Relaxed structures from a DFT study of a free-standing 0.84 nm thick (001) film of NiSi (Pnma); 12 atomic layers, both faces Si-terminated and cut 0.59 Å above the next Ni layer, with 5.9 Cl atoms/nm² adsorbed in an ordered layer on the top face

They can include metastable forms, forms that only their symmetry keeps from distorting, and reference structures, such as a clean host or a free molecule. Many lattices were held, and may come from another functional.

A film (1 Cl, 6 Ni and 6 Si atoms), relaxed in PBEsol:
13
Lattice="3.3378 0 0 0 5.1166 0 0 0 22.4" pbc="T T F"
Si 2.478 3.374 7.649
Ni 0.81 4.858 8.042
Ni 0.81 2.339 8.704
Si 2.478 0.771 9.197
Si 0.81 4.032 10.201
Ni 2.479 2.446 10.759
Ni 2.479 5.006 11.418
Si 0.81 1.459 11.955
Si 2.479 3.36 13.023
Ni 0.81 4.906 13.481
Ni 0.81 2.251 14.082
Si 2.478 0.693 14.711
Cl 2.479 0.373 16.747

A film (1 Cl, 6 Ni and 6 Si atoms), relaxed in PBEsol:
13
Lattice="3.3378 0 0 0 5.1166 0 0 0 22.4" pbc="T T F"
Si 2.628 3.691 7.706
Ni 0.96 0.058 8.101
Ni 0.96 2.656 8.763
Si 2.628 1.088 9.255
Si 0.96 4.35 10.259
Ni 2.628 2.766 10.818
Ni 2.628 0.21 11.476
Si 0.96 1.779 12.012
Si 2.628 3.684 13.081
Ni 0.96 0.113 13.543
Ni 0.96 2.578 14.137
Si 2.628 1.024 14.763
Cl 2.628 0.785 16.81

A film (1 Cl, 6 Ni and 6 Si atoms), relaxed in r2SCAN:
13
Lattice="3.3378 0 0 0 5.1166 0 0 0 22.4" pbc="T T F"
Si 2.628 3.695 7.662
Ni 0.96 0.056 8.094
Ni 0.96 2.668 8.734
Si 2.628 1.092 9.244
Si 0.96 4.349 10.242
Ni 2.628 2.756 10.826
Ni 2.628 0.201 11.466
Si 0.96 1.778 12.026
Si 2.628 3.691 13.093
Ni 0.96 0.123 13.562
Ni 0.96 2.581 14.146
Si 2.628 1.028 14.795
Cl 2.628 0.764 16.834
